Relaxed structures: F-43m TmNiSb(110) on F-43m ZrCoBi(110)

1 cell of TmNiSb(110) on 1 of ZrCoBi(110), with [1-10] along [1-10]; the film is strained by −1.1% and −1.1% in the plane and +0.8% along its normal. The learned potential PET-MAD placed the film on the substrate, for up to three pairs of terminations. DFT then relaxed up to 6 Å on each side of the interface, with the rest of the substrate held and the rest of the film rigid, and the same atoms of each slab alone.

The interface (11 Bi, 11 Co, 10 Ni, 10 Sb, 10 Tm and 11 Zr atoms), relaxed in r2SCAN+rVV10:
63
Lattice="4.361 0 0 0 6.1675 0 0 0 57.6" pbc="T T F"
Bi 4.358 3.041 6.58
Co 2.177 4.608 7.018
Zr 4.358 6.137 6.953
Zr 2.18 3.105 8.909
Co 4.358 1.503 8.954
Bi 2.178 0.031 9.054
Bi 4.36 3.071 11.136
Co 2.179 4.622 11.183
Zr 0 6.151 11.186
Bi 2.18 0 13.331
Co 0 1.542 13.331
Zr 2.18 3.084 13.331
Zr 0 0 15.511
Bi 0 3.084 15.511
Co 2.18 4.626 15.511
Bi 2.18 0 17.692
Co 0 1.542 17.692
Zr 2.18 3.084 17.692
Zr 0 0 19.872
Bi 0 3.084 19.872
Co 2.18 4.626 19.872
Bi 2.18 0 22.053
Co 0 1.542 22.053
Zr 2.18 3.084 22.053
Bi 0 3.083 24.231
Co 2.181 4.626 24.233
Zr 0 6.166 24.231
Bi 2.181 0.009 26.407
Co 0.001 1.539 26.41
Zr 2.181 3.091 26.408
Bi 0.001 3.062 28.582
Co 2.181 4.655 28.576
Zr 0.001 6.13 28.599
Ni 0.001 1.397 30.787
Tm 2.181 2.994 30.799
Sb 2.181 6.06 30.767
Sb 0.001 2.96 33.003
Ni 2.182 4.51 33.005
Tm 0.001 6.049 32.997
Ni 0.001 1.42 35.215
Tm 2.182 2.967 35.215
Sb 2.182 6.046 35.214
Sb 0.002 2.961 37.426
Ni 2.182 4.499 37.427
Tm 0.001 6.053 37.427
Ni 0.001 1.416 39.649
Tm 2.181 2.97 39.649
Sb 2.182 6.045 39.649
Sb 0.002 2.961 41.871
Ni 2.182 4.499 41.871
Tm 0.001 6.053 41.871
Ni 0.001 1.416 44.093
Tm 2.181 2.97 44.093
Sb 2.182 6.045 44.093
Sb 0.002 2.961 46.315
Ni 2.182 4.499 46.316
Tm 0.001 6.053 46.316
Ni 0.001 1.388 48.578
Tm 2.182 2.969 48.572
Sb 2.18 6.055 48.595
Ni 2.181 4.433 50.667
Sb 0.002 3.01 50.923
Tm 4.359 6.101 50.874

The strained slab of F-43m TmNiSb(110) alone (10 Ni, 10 Sb and 10 Tm atoms), relaxed in r2SCAN+rVV10:
30
Lattice="4.361 0 0 0 6.1675 0 0 0 33.6" pbc="T T F"
Sb 2.184 6.061 6.725
Tm 2.184 2.978 6.856
Ni 0.004 1.398 7.027
Sb 0.004 2.991 9.044
Tm 0.004 6.065 9.034
Ni 2.184 4.458 9.06
Ni 0.004 1.431 11.275
Tm 2.184 2.968 11.266
Sb 2.184 6.048 11.267
Sb 0.004 2.97 13.485
Ni 2.184 4.509 13.485
Tm 0.003 6.062 13.485
Ni 0.004 1.425 15.707
Tm 2.184 2.979 15.707
Sb 2.185 6.054 15.707
Sb 0.004 2.97 17.929
Ni 2.184 4.509 17.929
Tm 0.003 6.062 17.929
Ni 0.004 1.425 20.152
Tm 2.184 2.979 20.152
Sb 2.185 6.054 20.151
Sb 0.004 2.97 22.373
Ni 2.184 4.509 22.374
Tm 0.003 6.062 22.374
Ni 0.004 1.397 24.637
Tm 2.185 2.978 24.63
Sb 2.182 6.064 24.654
Ni 2.184 4.442 26.726
Tm 0.001 6.11 26.932
Sb 0.004 3.019 26.982
